Relaxed surfaces of Na2SrGeSb2P6O24 (C2/c)

Miller indices refer to the conventional cell with roughly a = 16.5 Å, b = 15.4 Å, c = 8.0 Å, beta = 115.8°. A slab's termination, or an adsorbate's site, needn't be the most stable one. Unless it was free, the lattice is the bulk crystal's, which may come from another functional.

A (110) slab (2 Ge, 4 Na, 48 O, 12 P, 4 Sb and 2 Sr atoms), relaxed in r2SCAN with the first 26 atoms held:
72
Lattice="8.0093 0 0 3.5799 10.6989 0 0 0 25.612" pbc="T T F"
P 7.034 9.854 10.818
P 5.092 3.134 11.305
O 3.502 7.201 11.483
O 4.406 0.022 11.647
O 6.098 2.081 11.844
O 5.975 9.237 11.808
Ge 6.219 0.201 11.957
O 2.034 1.864 12.107
O 9.921 9.02 12.07
O 8.033 0.381 12.267
O 4.507 3.901 12.432
P 2.918 7.967 12.61
P 0.975 1.248 13.097
Na 2.002 4.279 13.182
O 6.137 7.127 13.483
O 3.898 8.726 13.539
O 7.507 5.015 13.588
O 10.142 7.016 13.59
O 5.889 0.402 13.811
Sb 5.79 9.058 13.764
O 8.402 2.332 13.924
O 1.803 0.274 14.02
O 7.68 9.396 13.982
P 6.922 6.112 14.397
Sr 6.007 2.962 14.45
P 8.656 10.25 14.834
O 3.516 6.242 6.14
O 4.718 4.369 7.311
P 3.651 5.647 7.463
O 2.318 4.825 7.883
O 11.162 10.271 8.003
O 6.089 1.604 8.158
O 3.017 2.168 8.261
O 7.908 4.245 8.328
Sb 4.761 2.928 8.536
O 4.099 6.451 8.658
P 7.172 0.665 8.897
P 9.12 4.809 8.94
O 8.262 1.641 9.418
Na 6.546 6.547 9.432
Sr 10.341 8.148 9.465
O 8.985 6.17 9.567
O 2.541 0.075 9.917
Sb 2.072 1.945 10.037
O 7.66 8.811 9.959
O 6.471 0.047 10.127
O 1.718 3.855 10.137
O 5.665 3.922 10.068
O 4.061 2.294 10.449
O 7.864 6.879 15.317
O 2.307 5.253 15.449
O 5.802 5.452 15.362
O 9.67 9.238 15.421
Sb 9.837 7.222 15.624
O 5.747 8.99 15.735
O 3.822 7.47 15.807
O 4.491 0.444 15.865
O 3.009 2.973 16.13
O 7.484 3.23 16.347
Na 2.254 0.858 16.381
P 2.648 4.317 16.644
P 4.687 8.36 16.714
Ge 5.534 5.614 17.127
O 3.907 4.933 17.433
O 9.583 7.356 17.427
O 4.096 9.436 17.533
O 9.428 4.364 17.622
O 5.492 7.31 17.593
P 7.873 3.696 17.716
O 6.898 4.984 18.018
Na 9.897 9.494 17.964
O 7.899 2.794 18.864

A (31-1) slab (6 Ge, 12 Na, 144 O, 36 P, 12 Sb and 6 Sr atoms), relaxed in r2SCAN with the first 128 atoms held:
216
Lattice="11.5796 0 0 4.3858 15.8099 0 0 0 33.0231" pbc="T T F"
P 10.618 1.047 12.007
O 7.64 7.435 11.957
P 7.07 8.902 12.031
Sr 9.399 11.76 12.258
Sr 1.762 3.506 12.427
P 4.09 6.363 12.654
O 3.521 7.831 12.728
O 5.6 13.676 12.704
P 12.122 14.218 12.678
O 9.193 5.41 12.8
O 11.957 15.782 12.77
O 7.893 2.701 12.925
O 11.566 6.224 12.973
O 4.379 10.467 13.007
O 8.076 13.941 13.091
Sb 7.314 5.908 13.167
O 10.898 13.568 13.204
Sb 15.263 13.794 13.194
O 3.142 5.434 13.314
O 10.181 1.378 13.437
O 5.431 6.407 13.481
O 6.698 9.168 13.493
O 11.021 3.875 13.634
P 10.545 5.36 13.608
O 6.989 11.76 13.587
P 6.839 13.306 13.605
O 13.338 13.883 13.623
Na 12.72 8.406 13.879
Na 9.714 15.714 14.167
P 7.567 2.954 14.418
O 6.989 4.419 14.432
O 8.943 10.246 14.375
O 0.913 1.93 14.517
P 3.996 10.763 14.481
O 3.757 12.321 14.513
O 3.202 2.897 14.608
O 11.391 10.672 14.643
O 15.674 15.028 14.623
O 7.841 7.026 14.654
Ge 10.709 2.453 14.845
Ge 7.112 10.358 14.845
O 2.833 10.044 15.046
O 6.383 13.691 15.035
O 6.636 2.01 15.081
O 10.129 5.689 15.066
O 8.925 2.977 15.172
O 10.467 8.396 15.176
P 10.228 9.953 15.208
O 2.85 0.488 15.257
P 2.271 1.953 15.271
O 5.281 10.471 15.314
Na 4.51 5.003 15.522
Na 13.083 12.311 15.811
O 10.397 1.031 16.056
O 12.465 6.834 16.066
P 7.385 7.41 16.084
O 7.235 8.956 16.102
P 15.258 15.357 16.081
O 7.526 11.549 16.196
O 8.793 14.31 16.208
O 11.237 3.529 16.252
O 11.082 15.283 16.375
Sb 10.54 6.923 16.495
O 3.326 7.149 16.486
Sb 6.91 14.808 16.523
O 6.148 6.775 16.598
O 9.845 10.249 16.682
O 14.238 14.493 16.716
O 1.945 2.206 16.764
O 2.267 4.935 16.919
O 5.031 15.307 16.89
P 2.102 6.499 17.011
O 8.623 7.041 16.985
O 10.703 12.886 16.961
P 10.134 14.354 17.035
Sr 8.077 1.401 17.262
Sr 4.825 8.957 17.431
O 4.278 3.318 17.709
P 10.8 3.86 17.682
P 7.154 11.814 17.658
O 6.584 13.282 17.733
O 10.635 5.424 17.775
O 12.257 10.861 17.804
O 10.957 8.152 17.929
O 3.057 0.109 18.012
O 14.629 11.675 17.977
O 6.754 3.583 18.096
O 9.576 3.21 18.208
Sb 2.362 3.435 18.198
Sb 10.377 11.36 18.171
O 6.206 10.886 18.319
O 13.244 6.83 18.441
O 8.494 11.858 18.485
O 9.762 14.619 18.497
O 5.666 1.402 18.591
P 5.516 2.948 18.61
O 12.016 3.525 18.628
O 14.084 9.327 18.638
P 13.609 10.812 18.612
Na 4.204 13.857 18.883
Na 8.392 5.355 19.171
P 10.631 8.405 19.422
O 10.052 9.87 19.437
O 12.007 15.698 19.379
P 2.674 0.405 19.486
O 2.434 1.962 19.518
O 3.976 7.381 19.522
O 10.069 0.314 19.647
O 2.772 4.669 19.627
O 6.266 8.349 19.612
O 10.905 12.477 19.659
Ge 5.79 0 19.849
Ge 2.193 7.905 19.849
O 5.061 3.333 20.039
O 9.699 7.461 20.086
O 13.193 11.141 20.07
O 5.896 15.496 20.051
O 11.989 8.429 20.176
O 13.531 13.848 20.18
P 13.291 15.405 20.212
O 3.959 0.112 20.319
O 5.913 5.94 20.261
P 5.334 7.405 20.276
Na 7.573 10.455 20.527
Na 11.761 1.953 20.815
P 2.356 4.998 21.085
O 1.881 6.483 21.06
P 10.449 12.862 21.088
O 3.022 7.94 7.43
O 6.926 0.159 7.459
O 5.312 7.684 8.412
O 13.544 15.737 8.543
P 3.838 7.498 8.598
P 12.076 15.462 8.634
O 11.832 13.85 8.726
O 3.527 5.895 8.811
O 6.186 4.817 9.269
O 14.492 12.846 9.309
O 4.455 1.317 9.462
O 12.331 11.178 9.796
Ge 12.806 12.85 9.761
Ge 4.557 4.969 9.865
O 8.599 5.353 9.874
O 3.328 8.181 9.927
O 7.086 0.164 10.009
O 7.619 3 10.141
O 11.831 8.704 10.086
O 5.277 13.213 10.057
P 7.432 4.539 10.222
O 4.228 10.874 10.203
Na 9.902 7.284 10.322
P 4.071 12.421 10.307
O 3.914 3.54 10.655
P 4.259 1.9 10.79
P 12.178 9.935 10.831
Na 6.022 15.46 10.773
O 9.408 1.328 11.083
O 4.502 6.11 11.211
O 5.732 8.815 11.228
O 12.524 13.758 11.269
Sb 7.484 1.494 11.392
Sb 3.863 9.352 11.415
O 8.056 9.834 11.427
O 11.846 1.724 11.51
O 6.799 4.802 11.645
O 13.561 9.845 11.641
O 3.105 1.485 11.669
O 5.567 1.813 11.734
O 14.924 12.604 11.704
O 11.201 10.378 11.876
O 15.215 15.297 11.929
O 6.355 12.449 20.951
O 3.915 12.237 21.053
O 10.289 14.41 21.081
O 6.156 1.155 21.24
O 7.583 3.974 21.23
O 2.711 8.974 21.278
Sb 13.616 12.411 21.53
Sb 5.62 4.466 21.559
O 9.244 12.176 21.611
O 9.506 2.43 21.719
O 1.288 4.166 21.716
O 12.909 15.652 21.702
O 5.052 7.618 21.775
O 5.384 10.281 21.779
P 5.272 11.814 21.801
O 3.68 4.891 21.918
O 11.718 12.579 21.985
Sr 11.22 6.838 22.144
P 8.773 3.772 22.219
Sr 6.913 14.404 22.212
O 9.667 4.945 22.303
P 5.495 1.315 22.627
O 5.267 2.858 22.737
P 13.82 9.341 22.695
O 4.436 15.31 22.717
O 13.649 10.91 22.81
O 4.272 0.582 23.033
Sb 8.526 1.215 23.025
O 6.289 5.404 23.079
O 12.595 8.604 23.132
O 14.075 13.621 23.081
O 5.283 12.377 23.211
Sb 5.362 8.714 23.385
O 6.699 0.915 23.608
O 8.257 3.135 23.58
O 3.435 9.142 23.684
P 15.042 14.729 23.704
Na 3.357 3.459 23.957
O 9.636 0.205 24.163
O 4.814 7.005 24.349
P 5.704 5.736 24.602
Na 3.581 12.009 24.654
O 4.804 4.623 25.031
O 15.482 14.235 25.029
O 6.935 6.063 25.365

A (13-1) slab (6 Ge, 12 Na, 144 O, 36 P, 12 Sb and 6 Sr atoms), relaxed in r2SCAN:
216
Lattice="14.8673 0 0 -6.7472 14.2566 0 0 0 30.5031" pbc="T T F"
O 9.802 5.005 7.756
O 2.36 9.459 7.819
O 2.124 5.066 7.919
O 9.573 0.764 8.005
O 2.066 0.78 8.2
P 9.842 4.961 9.207
P 9.326 0.202 9.326
P 2.488 9.439 9.27
O -3.914 10.999 9.251
P 2.169 4.878 9.36
P 1.977 0.101 9.487
O 8.817 9.365 9.647
O 3.405 3.826 9.68
O 10.959 3.843 9.674
O 2.931 11.012 9.676
O 3.966 13.635 9.746
O 10.424 6.367 9.782
O 3.761 8.6 9.774
O -3.371 13.576 9.774
O 1.42 13.652 9.785
O -3.639 8.722 10.025
P 10.168 9.853 10.004
O -5.87 13.474 9.969
O 8.605 4.754 10.066
O 2.638 6.274 10.093
O 0.975 4.513 10.213
O 1.311 9.143 10.177
O 9.364 1.479 10.441
Na 0.529 11.665 10.473
O 2.045 1.333 10.681
Sr 7.89 7.078 10.874
Sb -3.349 12.023 10.927
Sb 3.955 12.082 10.874
Ge 11.325 7.24 11.032
Ge 3.824 7.282 10.96
Sb 3.502 2.521 11.072
Sb 10.826 2.555 11.075
Na 7.527 2.962 11.106
Na 0.074 2.601 11.341
Sr 0.468 6.977 11.254
Na 7.963 12.019 11.321
O -2.051 10.457 11.414
O -4.743 10.628 11.421
O 5.507 8.014 11.487
O 5.22 3.399 11.649
O -1.92 7.897 11.626
O 4.716 10.398 11.589
O 4.496 0.985 11.701
O -1.631 12.844 11.666
O 12.557 3.297 11.779
O 4.371 5.744 11.823
O 11.439 0.906 11.89
O 11.698 5.639 11.869
O 5.542 12.856 11.9
O 13.971 0.496 12.163
O 6.832 5.184 12.156
O 10.016 7.775 12.178
P 5.702 9.394 12.21
O 7.131 9.791 12.177
O 2.531 12.392 12.163
O 2.76 7.876 12.312
P -1.653 9.303 12.347
O -4.326 13.083 12.307
P 5.423 4.782 12.372
P 12.601 0.05 12.47
O 9.725 3.321 12.474
O 2.526 3.449 12.466
P -2.144 4.691 12.5
O -0.727 5.111 12.464
P -1.458 14.166 12.492
O 6.724 0.245 12.673
O -0.22 9.313 12.733
O -2.582 9.203 13.598
O 8.196 7.14 13.722
P 9.591 7.607 13.683
O 5.25 9.128 13.694
O 8.539 12.228 13.66
P 2.58 12.365 13.733
P -4.899 12.632 13.668
P 2.439 7.533 13.795
P 2.185 2.926 13.905
O 5.115 4.484 13.889
O 1.112 6.895 13.923
O -2.106 13.921 13.889
O 12.397 0.003 14.022
O 0.79 2.436 13.958
P 9.47 2.875 13.972
O 12.261 4.401 13.967
O 3.764 11.405 14.018
O 8.108 2.334 14.131
O -3.913 11.51 14.097
O 3.296 1.923 14.219
O 2.983 13.79 14.198
O 3.632 6.702 14.315
O 10.707 6.71 14.266
O 1.268 11.983 14.297
O 10.66 1.99 14.355
O 9.726 9.003 14.397
Na 7.715 10.21 14.497
O 2.513 8.907 14.56
O -4.715 13.843 14.625
O 2.339 4.214 14.801
O 9.561 4.227 14.776
Sr 7.358 0.198 15.145
Sb -3.547 9.935 15.124
Na 0.32 9.899 15.07
Sb 4.151 9.866 15.132
Ge 3.602 0.401 15.252
Ge 11.036 0.401 15.252
Sr -0.153 0.604 15.358
Sb 4.004 5.123 15.379
Na 0.138 5.159 15.433
Sb 11.174 5.192 15.371
O -1.881 10.845 15.702
O 5.764 10.831 15.727
O 5.173 1.216 15.879
O -2.055 6.152 15.943
Na 7.61 4.849 16.006
O 5.599 6.056 16.106
O 4.665 13.069 16.148
O -0.81 3.076 16.206
O 4.618 8.348 16.237
O -3.174 8.357 16.188
O 12.342 1.269 16.305
O -2.838 13.136 16.284
O 4.371 3.548 16.406
O 7.217 12.724 16.372
O 9.675 0.799 16.482
O 11.561 3.653 16.486
O 3.064 10.658 16.536
P 5.855 12.183 16.531
O -0.332 12.623 16.545
O 2.564 1.138 16.614
O -0.654 8.164 16.58
O -4.658 10.575 16.614
P -1.727 12.133 16.599
P -1.981 7.525 16.708
P 5.356 2.426 16.835
P 12.745 2.693 16.77
O 6.786 2.83 16.844
O 10.075 5.931 16.809
P 5.734 7.451 16.82
O 7.129 7.919 16.781
O 3.04 5.855 16.905
O 0.48 0.557 17.83
O 0.678 5.746 17.77
P 9.472 0.752 18.034
P 1.915 0.892 18.012
O 1.185 9.948 18.039
P 2.601 10.367 18.003
O -2.068 11.61 18.038
O 5.6 11.738 18.029
P 9.902 10.277 18.131
O 4.784 1.976 18.196
P 2.111 5.756 18.156
O -2.302 7.182 18.192
O 8.101 0.306 18.34
O 12.794 2.667 18.34
O 8.194 5.267 18.326
P 9.623 5.665 18.294
O 5.309 7.284 18.325
O 8.493 9.875 18.347
O 9.782 2.203 18.604
O 3.627 9.42 18.634
O 3.886 14.153 18.613
O -3.913 9.315 18.68
O 2.768 11.762 18.724
O 2.089 2.215 18.837
O -4.039 14.074 18.802
O 10.609 4.661 18.914
O 2.378 7.162 18.877
O -4.762 11.659 18.854
O 9.818 7.044 19.016
O 5.201 4.43 19.083
O 2.508 4.602 19.09
Na 7.362 3.04 19.182
Sr -0.011 8.082 19.249
Na 0.384 12.458 19.162
Na 7.798 12.096 19.397
Sb -3.044 12.538 19.431
Sb 4.499 12.503 19.428
Ge -3.367 7.776 19.543
Ge 4 7.819 19.471
Sb 3.806 3.036 19.576
Sb 11.37 2.977 19.629
Sr 7.435 7.981 19.629
O -1.587 13.725 19.822
Na -0.072 3.394 20.03
O 5.961 13.58 20.062
O -0.853 5.916 20.326
O -0.517 10.546 20.29
O -2.18 8.784 20.41
O 6.72 10.305 20.437
O 6.328 1.585 20.534
P 5.157 5.205 20.499
O 4.097 6.337 20.478
O 13.904 1.407 20.718
O 3.828 1.483 20.729
O 11.564 6.458 20.729
O 4.901 8.691 20.721
O 11.359 1.424 20.757
O 12.394 4.046 20.827
O -2.947 11.232 20.823
O 4.366 11.216 20.829
O 6.508 5.694 20.856
P 5.228 0.701 21.016
P -1.711 10.181 21.143
P 12.746 0.6 21.177
P -2.031 5.62 21.233
O 4.372 4.06 21.252
P 5.483 10.098 21.296
O 5.138 0.022 22.303
O 12.499 0.038 22.498
O -1.667 9.993 22.584
O -1.902 5.6 22.684
O 5.523 10.053 22.747

A (11-2) slab (6 Ge, 12 Na, 144 O, 36 P, 12 Sb and 6 Sr atoms), relaxed in r2SCAN with the first 93 atoms held:
216
Lattice="11.282 0 0 -1.0335 21.3898 0 0 0 28.5618" pbc="T T F"
Na 1.118 17.452 11.948
O 7.018 7.558 11.964
O 0.788 14.703 12.046
P 9.2 17.367 11.962
O 1.411 3.902 12.084
O 8.773 9.465 12.086
O 8.372 5.227 12.155
O 2.041 19.913 12.227
P 4.906 16.888 12.265
O 2.796 9.015 12.374
Ge 2.583 10.89 12.383
O 2.37 12.765 12.391
O 3.125 1.867 12.538
P 0.259 4.893 12.501
O 8.075 16.554 12.611
O 4.378 7.077 12.72
O 7.675 12.316 12.679
O 3.755 17.879 12.682
Na 4.048 4.328 12.818
P 7.248 4.414 12.803
O 9.429 14.223 12.801
O 10.043 18.216 12.837
Sb 3.842 19.828 13.027
P 1.502 13.817 13.135
O 10.511 3.982 13.214
O 0.8 6.04 13.269
O 4.228 11.183 13.274
Sr 4.779 13.767 13.268
O 8.909 21.248 13.311
O 4.921 0.372 13.422
O 0.529 1.651 13.474
P 8.309 13.388 13.477
O 6.327 5.424 13.586
O 5.586 16.381 13.567
Sb 6.098 7.382 13.654
O 5.917 9.353 13.701
O 0.338 13.041 13.8
O 5.665 19.781 13.797
P 3.749 1.322 13.878
O 7.909 3.519 13.92
O 0.103 8.726 13.911
O 1.72 10.741 14.011
O 7.245 14.424 13.952
O 2.357 14.648 14.017
Na 7.506 0.848 14.065
P 10.724 0.783 14.162
Ge 7.33 16.286 14.281
P 4.969 10.4 14.4
Na 8.188 10.335 14.497
O 1.021 17.925 14.545
O 2.692 0.442 14.551
O 7.785 7.664 14.641
O 7.415 18.149 14.61
O 4.309 2.457 14.651
P 0.663 9.861 14.683
O 8.995 12.792 14.765
O 3.041 19.532 14.762
O 9.777 1.831 14.86
Sb 9.596 3.801 14.907
O 9.367 5.759 14.976
O 9.074 16.192 14.995
O 3.883 9.532 15.088
O -0.509 10.811 15.14
P 6.351 19.185 15.085
O 0.184 0 15.288
O 3.611 5.143 15.293
O 5.183 7.201 15.348
O 5.751 11.325 15.251
Sr 9.881 18.806 15.294
P 1.876 18.756 15.427
Sb -0.464 12.745 15.535
Na 0.364 6.855 15.744
O 4.617 14.357 15.725
O 0.034 4.106 15.842
P 8.446 6.769 15.758
O 5.231 18.35 15.761
O -0.377 14.694 15.88
O 6.985 20.257 15.883
O 1.287 9.316 16.023
O 6.585 16.019 15.951
P 4.152 6.29 16.061
Ge 1.829 0.293 16.179
O 1.616 2.168 16.188
O 1.008 19.807 16.171
O 1.337 12.66 16.335
P 9.754 15.685 16.297
O 7.321 5.956 16.407
O 6.921 1.718 16.476
O 3.001 7.281 16.478
O 2.59 17.87 16.516
O 8.675 3.626 16.598
Na 2.26 15.121 16.614
P 5.461 15.206 16.6
O 7.151 6.284 6.975
O 3.056 2.147 7.258
O 3.126 1.008 7.922
O 7.063 14.294 8.07
P 7.064 5.757 8.366
O 6.612 4.334 8.538
O 8.141 16.63 8.569
O -0.109 3.324 8.808
O 4.113 12.351 8.779
O 8.517 5.922 9.037
P 7.806 15.113 9.027
O 9.336 1.471 9.118
Sb 5.771 8.744 9.114
O 5.12 21.28 9.091
O 6.113 6.67 9.223
Na 4.85 14.421 9.297
O 6.107 19.063 9.254
P 3.377 1.327 9.539
O 10.67 10.652 9.475
Sr 7.01 2.229 9.596
P 10.171 2.619 9.617
O 9.043 14.36 9.627
O 4.613 2.041 9.811
O 5.749 10.745 9.858
O 2.116 2.078 9.971
O 7.589 8.88 9.966
O 0.399 13.061 9.979
Sb 7.029 17.555 9.963
P 4.567 11.764 10.083
O 2.258 21.229 10.06
O 9.091 3.63 10.248
O 6.841 15.597 10.238
P 5.633 20.414 10.18
O 0.728 19.17 10.257
P -0.093 11.594 10.482
Ge 9.2 5.424 10.577
O 4.651 8.487 10.716
Na 7.958 11.249 10.706
O 3.399 10.98 10.753
O 8.562 18.29 10.841
O 10.806 1.996 10.991
O 2.565 7.015 10.959
O 9.317 7.308 10.997
O 5.138 12.846 10.994
P 1.251 20.343 10.962
O 6.784 20.898 10.993
Na 8.973 21.076 10.972
O 10.926 5.394 11.144
Sb 10.384 14.197 11.113
O 4.458 19.986 11.144
O 10.096 16.3 11.173
P 8.196 8.345 11.299
O 0.886 10.816 11.44
O 10.03 12.229 11.386
O 0.171 21.357 11.422
O 4.336 15.764 11.474
O 5.932 17.787 11.536
P 3.572 7.884 11.621
Sr 0.372 8.136 11.573
Sb 1.284 1.966 11.744
O 6.429 3.556 11.905
O 9.286 7.615 16.629
P 0.84 3.3 16.944
Sb 3.093 9.233 16.871
Sr 4.041 3.02 17.038
O 10.366 16.858 16.997
O 4.537 20.363 17.039
O 3.473 0.427 17.111
O 8.775 14.84 17.116
O 8.45 10.626 17.184
O 3.177 11.195 17.213
P 7.503 2.829 17.263
O 10.112 12.532 17.333
O 4.521 16.303 17.333
O 4.765 5.793 17.428
Sb 4.264 18.378 17.44
O 9.481 19.753 17.532
O 6.382 3.869 17.559
O 1.852 4.151 17.615
O 4.911 9.18 17.588
Na 5.941 11.572 17.581
P 2.087 12.24 17.647
O 6.09 14.36 17.747
O 0.984 0.206 17.804
O 11.027 2.705 17.843
Na 6.583 21.254 17.933
Ge 6.484 5.739 17.981
P 8.981 11.737 18.046
P 3.462 21.005 18.011
O 0.311 7.373 18.133
O 6.655 7.532 18.29
O 2.666 13.433 18.284
O 7.661 16.952 18.33
O 1.05 11.419 18.453
P 10.08 20.795 18.466
O 8.107 2.289 18.593
O 2.3 8.925 18.608
O 7.892 12.662 18.554
O 2.957 19.588 18.56
O 9.937 0.421 18.734
Sr 8.971 8.629 18.822
Sb 7.65 14.928 18.825
O 5.613 18.451 18.834
O 5.088 0.594 18.947
P 5.683 8.651 18.892
P 1.135 8.043 19.203
Na 9.623 18.095 19.18
O 6.637 9.766 19.258
O 9.702 11.099 19.308
Sb 9.919 2.421 19.445
O 9.509 4.479 19.422
P 6.74 17.517 19.502
O 7.096 5.237 19.55
O 0.111 9.172 19.741
O -0.743 20.146 19.739
O 4.781 8.117 19.935
Ge 0.163 10.983 19.958
O 6.142 16.207 20.038
P 8.511 5.32 20.305
O 8.984 6.744 20.269
O 1.615 7.167 20.297
O 7.544 18.398 20.378
O 8.348 4.675 21.637

A (11-1) slab (4 Ge, 8 Na, 96 O, 24 P, 8 Sb and 4 Sr atoms), relaxed in r2SCAN with the first 58 atoms held:
144
Lattice="11.282 0 0 -1.7875 11.4408 0 0 0 30.4117" pbc="T T F"
O 4.666 1.147 12.28
O 5.337 8.317 12.271
O 2.121 4.516 12.362
O 9.56 6.806 12.368
O 6.769 10.661 12.401
O 6.919 6.604 13.24
O 4.262 10.489 13.242
O 2.042 1.233 13.273
O -0.368 4.671 13.321
O 8.458 9.076 13.411
O 8.946 3.027 13.66
O 3.952 3.397 13.694
P 7.511 10.296 13.722
P 2.801 4.47 13.758
O 2.644 8.555 13.817
Na -0.553 10.267 13.836
Sb 3.865 1.444 14.015
Sb 8.64 7.202 14.021
O 3.342 5.808 14.102
O 10.08 0.01 14.218
Na 6.589 4.043 14.245
P 9.789 4.119 14.203
P 3.204 9.881 14.169
O 2.032 10.929 14.284
O 8.868 5.332 14.606
O 1.77 3.848 14.733
O 6.424 9.705 14.66
O 5.666 1.629 14.798
O -0.955 7.795 14.858
O 10.45 3.646 15.554
O 3.828 9.812 15.614
O 7.724 7.593 15.678
O 3.07 1.735 15.752
O 0.626 6.109 15.805
O 7.462 0.512 16.128
P 6.29 1.56 16.243
P -0.295 7.322 16.209
Na 2.906 7.397 16.167
O -0.585 11.431 16.193
O 6.153 5.633 16.309
Sb 0.855 4.239 16.391
Sb 5.63 9.997 16.397
Na 10.047 1.174 16.576
O 6.85 2.886 16.595
P 1.984 1.144 16.689
P 6.694 6.97 16.653
O 5.542 8.044 16.718
O 0.548 8.414 16.752
O 1.036 2.365 17
O 9.863 6.77 17.091
O 7.452 10.208 17.139
O 5.233 0.952 17.17
O 2.576 4.837 17.171
O 2.726 0.779 18.011
O -0.065 4.635 18.044
O 7.373 6.925 18.049
O 4.157 3.124 18.141
O 4.828 10.293 18.132
O 1.702 4.92 7.663
O 6.654 10.341 7.693
O 7.485 8.108 8.416
O 3.237 10.03 8.397
O 9.511 5.443 8.691
P 7.117 9.708 8.953
O 3.298 3.543 9.072
P 2.19 4.666 9.051
Sb 3.334 1.445 9.177
O 8.793 2.9 9.243
Sb 8.369 6.876 9.551
O 8.39 10.221 9.563
P 9.028 4.283 9.688
O 2.916 5.839 9.679
P 2.536 9.748 9.679
O 1.646 8.522 9.752
O 1.007 4.142 9.947
O 5.109 1.911 9.976
Na 5.358 4.307 10.045
O 5.99 9.579 10.003
O 7.664 5.085 10.083
Na -0.659 10.005 10.118
O 1.608 10.966 10.068
O 10.02 7.701 10.156
O 2.335 1.813 10.85
O 3.518 9.54 10.913
O 9.879 4.311 10.982
O 7.344 7.568 11.043
O 6.781 0.406 11.07
P 5.813 1.587 11.335
O 5.288 6.012 11.436
O 0.475 6.295 11.412
O 0.524 0.142 11.625
Sr 9.159 1.602 11.606
Ge 0.387 4.397 11.631
P -0.554 7.426 11.563
Ge 5.134 10.061 11.602
O 6.603 2.769 11.791
Sr 2.88 7.168 11.759
P 1.296 1.385 11.893
P 6.183 7.078 11.949
O 0.268 2.551 11.995
O 0.003 8.693 12.075
O 9.491 2.748 18.337
O 9.227 8.89 18.416
P 3.311 4.363 18.463
P 8.198 10.056 18.519
O 2.891 8.672 18.621
Sr 6.615 4.273 18.652
Ge 4.361 1.379 18.81
P 10.048 4.015 18.849
Ge 9.108 7.044 18.78
Sr 0.336 9.839 18.805
O 8.97 11.299 18.787
O 9.019 5.146 19
O 4.206 5.429 18.976
P 3.681 9.854 19.076
O 2.713 11.035 19.342
O 2.15 3.873 19.369
O -0.384 7.13 19.43
O 5.977 1.901 19.499
O 7.159 9.628 19.562
O 7.886 0.474 20.344
Na 10.153 1.435 20.293
O -0.526 3.74 20.255
O 1.831 6.356 20.329
O 3.505 1.862 20.409
Na 4.136 7.134 20.366
O 4.386 9.53 20.436
O 8.488 7.299 20.465
P 6.959 1.693 20.733
O 7.849 2.919 20.659
O 6.579 5.602 20.733
P 0.466 7.158 20.724
O 1.105 1.22 20.849
Sb 1.125 4.564 20.861
O 0.701 8.541 21.169
Sb 6.16 9.995 21.235
O 6.196 7.897 21.34
P 7.304 6.775 21.361
P 2.377 1.733 21.458
O -0.016 5.998 21.721
O 6.258 1.411 22.015
O 2.009 3.333 21.996
O 2.84 1.099 22.719
O 7.793 6.521 22.749
